Relaxed crystal structures

Y3SiN (P4/mbm), relaxed in PBEsol:
{"group": "P4/mbm", "cell": {"a": 6.483, "c": 4.779}, "sites": [["Y", "2a", 0, 0, 0], ["Y", "4h", 0.1943, 0.6943, 0.5], ["Si", "2d", 0, 0.5, 0], ["N", "2b", 0, 0, 0.5]]}
